Relaxed structures from a DFT study of a regular O atom near the interface of HfO2/SiO2 on Si(001)

They can include metastable forms and reference structures, such as a clean host or a free molecule. Learned potentials proposed many of the starting structures, and made any amorphous part.

A reaction's end (H5Hf33O130Si122, charge +1), relaxed in HSE06:
290
Lattice="10.8885 0 0 0 10.8885 0 1.0762 -0.3654 37.9438" pbc="T T T"
O 2.87 2.701 0.146
O 8.351 8.069 0.166
Si 4.041 3.83 0.292
Si 9.489 9.223 0.301
Si 1.612 1.705 0.432
Si 1.997 7.054 0.41
Si 4.108 9.364 0.421
Si 7.216 6.954 0.517
Si 7.522 1.789 0.594
Si 9.189 3.557 0.648
Si 2.84 0.028 1.624
Si 0.255 8.134 1.599
Si 8.493 -0.005 1.714
Si 5.679 2.765 1.666
Si 3.032 5.442 1.713
Si 5.644 8.182 1.745
Si 8.317 5.371 1.821
Si 0.122 2.741 1.865
Si 4.281 1.359 2.984
Si 9.789 6.773 3.026
Si 1.547 9.528 3.026
Si 1.572 4.142 3.076
Si 4.35 6.784 3.123
Si 7.045 9.554 3.052
Si 9.796 1.27 3.194
Si 6.929 4.088 3.17
Si 5.641 0.011 4.385
Si 2.939 2.723 4.378
Si 8.359 2.686 4.435
Si 2.928 8.171 4.39
Si 8.409 8.152 4.381
Si 0.227 5.468 4.451
Si 5.648 5.453 4.538
Si 0.264 10.826 4.508
Si 6.991 1.348 5.78
Si 1.616 1.363 5.793
Si 4.257 4.066 5.804
Si 9.74 4.07 5.774
Si 1.579 6.831 5.784
Si 7.062 6.821 5.808
Si 4.297 9.527 5.764
Si 9.742 9.484 5.802
Si 8.37 -0.015 7.113
Si 0.222 2.715 7.133
Si 5.646 2.716 7.133
Si 2.918 5.458 7.134
Si 5.67 8.178 7.138
Si 2.962 0.004 7.155
Si 8.4 5.433 7.158
Si 0.215 8.144 7.162
Si 9.724 1.348 8.473
Si 4.323 1.367 8.518
Si 1.568 4.104 8.488
Si 7.006 4.069 8.491
Si 4.301 6.797 8.488
Si 9.752 6.793 8.53
Si 1.579 9.516 8.492
Si 7.036 9.535 8.5
Si 11.065 -0.034 9.82
Si 8.354 2.696 9.844
Si 2.963 2.773 9.827
Si 2.959 8.17 9.849
Si 5.702 0.014 9.861
Si 5.656 5.433 9.851
Si 11.106 5.432 9.877
Si 8.376 8.165 9.868
Si 1.569 1.369 11.059
Si 9.69 4.075 11.184
Si 1.592 6.812 11.207
Si 6.995 6.806 11.208
Si 4.362 9.526 11.188
Si 7.033 1.348 11.277
Si 4.324 4.095 11.261
Si 9.714 9.526 11.255
Si 2.976 0.078 12.387
Si 11.066 2.644 12.414
Si 5.683 2.72 12.643
Si 2.974 5.508 12.589
Si 8.346 5.455 12.558
Si 5.688 8.172 12.617
Si 11.117 8.165 12.565
Si 8.336 -0.05 12.681
Si 1.535 4.034 13.685
Si 1.677 9.599 13.728
Si 4.286 1.304 13.916
Si 9.791 1.315 13.909
Si 9.736 6.809 13.915
Si 7.019 4.117 14.007
Si 4.262 6.913 14.032
Si 7.009 9.471 14.136
Si 2.627 2.513 15.042
Si 10.94 5.172 15.044
Si 0.567 0.18 15.141
Si 8.731 2.963 15.163
Si 3.288 8.768 15.2
Si 5.103 10.39 15.216
Si 5.861 5.762 15.293
Si 8.246 7.841 15.446
O 1.572 1.388 15.579
O 9.847 4.076 15.645
O 7.068 6.76 15.746
H 0.838 5.792 16.132
O 3.044 3.336 16.38
O 8.176 2.195 16.494
O 11.213 10.248 16.542
H 5.38 -0.072 16.617
O 5.125 5.403 16.701
O 2.504 8.656 16.67
O 8.914 8.101 16.934
Si 1.297 9.365 17.512
Si 2.584 3.394 17.926
O 6.474 3.549 17.886
Si 7.863 2.726 17.986
O 10.04 5.93 17.974
O 1.068 3.996 18.064
Si 5.312 4.647 18.103
Si 9.797 7.518 18.172
O 11.234 8.256 18.203
O 2.663 1.911 18.538
O 9.22 3.493 18.475
O 3.824 4.212 18.608
Si 10.5 4.509 18.62
O 1.97 10.267 18.675
O 7.469 1.515 18.955
O 5.936 5.569 19.282
Si 2.06 0.774 19.49
O 9.029 7.759 19.614
O 11.446 1.28 19.866
O 6.664 10.093 19.965
Si 7.531 0.563 20.238
O 10.707 4.748 20.196
O 9.122 0.268 20.447
O 2.924 0.617 20.843
Si 6.366 5.197 20.796
Si 10.391 1.046 21.036
O 7.809 4.556 21.097
Si 9.196 7.999 21.209
Hf 5.991 8.809 21.274
O 5.265 4.173 21.436
O 6.351 6.669 21.498
O 7.065 1.228 21.627
O 10.342 8.967 21.618
O 3.242 5.786 21.67
Hf 9.708 4.482 21.802
O 10.031 2.428 21.884
O 4.149 8.255 21.902
O 7.84 8.559 22.019
O 9.317 6.59 22.065
O 1.552 7.731 22.148
O 2.832 3.179 22.168
Si 3.875 4.393 22.19
O 11.057 0.304 22.318
Si 3.009 7.212 22.372
O 5.425 10.267 22.567
Hf 3.116 1.065 22.748
O 11.265 4.827 23.142
Hf 0.695 9.263 23.118
Hf 7.565 6.644 23.305
O 2.594 9.991 23.276
Hf 6.569 0.867 23.507
O 4.874 1.948 23.56
O 1.578 1.848 23.721
O 3.833 4.618 23.848
O 6.457 5.024 23.833
Hf 10.429 1.573 23.924
O 8.843 4.885 23.942
O 8.397 2.006 23.997
O 3.335 7.228 24.048
O 5.871 7.618 24.048
Hf 4.441 9.209 24.109
Hf 1.833 3.856 24.166
Hf 10.413 6.059 24.709
O 11.45 7.858 24.656
O 10.632 10.644 24.722
O 8.709 7.457 24.771
O 6.208 10.174 24.89
Hf 7.494 3.628 25.009
Hf 5.031 5.938 24.988
O 3.701 0.355 25.078
O 10.991 3.087 25.251
O 1.359 5.509 25.449
O 6.561 1.699 25.518
Hf 4.523 2.212 25.687
O 2.7 3.035 25.892
O 5.576 4.031 25.945
Hf 2.142 7.341 25.997
O 3.696 8.795 26.017
O 6.68 6.301 26.34
O 3.74 6.048 26.511
O 8.606 9.786 26.509
O 9.772 6.021 26.595
Hf 6.826 -0.22 26.738
Hf 8.291 7.601 26.764
Hf 10.524 10.457 26.767
O 1.451 0.798 26.863
O 7.973 3.778 26.911
O 1.272 9.146 26.869
Hf 3.019 10.495 26.899
O 9.922 1.48 27.041
Hf 0.927 2.737 27.139
O 4.68 0.935 27.351
O 6.506 8.856 27.575
Hf 6.495 4.943 27.891
O 9.968 7.948 28.017
O 1.915 6.914 28.062
O 7.246 1.16 28.178
O 10.373 3.937 28.204
O 2.223 3.813 28.321
Hf 8.859 2.521 28.365
O 4.888 3.717 28.489
Hf 3.368 5.495 28.479
O 8.018 6.188 28.55
Hf 9.949 5.884 28.719
O 5.2 6.435 28.854
O 2.772 9.722 28.873
O 10.614 10.346 28.859
Hf 0.826 8.535 28.956
Hf 5.577 1.901 29.184
O 0.909 1.891 29.363
O 7.279 3.48 29.404
Hf 5.77 8.365 29.394
O 5.384 10.499 29.658
O 3.713 1.522 29.896
O 11.045 6.964 30.122
Hf 2.346 2.987 30.188
O 9.251 1.887 30.261
O 2.878 5.138 30.379
O 7.368 8.254 30.407
Hf 3.586 10.39 30.521
Hf 10.874 0.508 30.562
O 9.529 4.65 30.795
O 4.419 8.507 30.932
O 0.909 9.374 30.873
O 5.848 2.485 31.245
Hf 7.908 3.256 31.376
O 1.927 0.863 31.603
O 1.066 3.706 31.671
O 3.519 3.409 32.049
Si 10.583 4.504 31.992
Si 7.71 8.437 31.97
O 7.043 4.935 32.081
Hf 11.154 7.872 32.09
O 9.173 7.877 32.226
O 9.88 0.104 32.268
O 2.394 7.226 32.255
Hf 2.522 5.195 32.422
O 7.464 9.973 32.386
Si 4.824 2.6 32.51
O 7.834 1.742 32.64
O 11.249 5.827 32.631
O 3.182 9.854 32.717
O 6.517 7.601 32.791
Si 8.427 0.283 32.935
O 4.226 1.131 32.882
Hf 4.041 7.987 32.937
Si 2.715 0.493 32.994
O 4.722 5.987 32.99
O 9.807 3.619 33.14
Si 6.373 5.951 33.099
O 5.418 3.305 33.854
O 11.204 8.707 33.941
O 1.893 0.8 34.313
O 2.454 5.168 34.424
O 7.203 5.805 34.509
O 8.337 0.142 34.567
Si 10.011 3.456 34.779
O 3.311 7.663 34.831
O 11.521 2.899 35.141
O 3.489 2.514 35.349
O 8.769 2.608 35.317
O 9.733 4.99 35.326
O 9.206 7.485 35.255
Si 10.669 8.19 35.332
Si 5.112 2.787 35.384
Si 2.497 6.414 35.413
O 6.219 1.581 35.525
Si 1.964 1.937 35.474
H 11.104 5.975 35.532
Si 8.453 6.061 35.499
Si 7.833 1.291 35.582
O 11.669 6.792 35.587
O 5.424 3.795 36.627
O 10.904 9.126 36.628
O 1.877 1.228 36.922
O 2.74 5.948 36.926
O 7.862 5.973 36.992
O 8.183 0.812 37.069
H 5.822 9.567 37.147
H 10.725 3.606 37.25
O 4.107 7.857 37.882
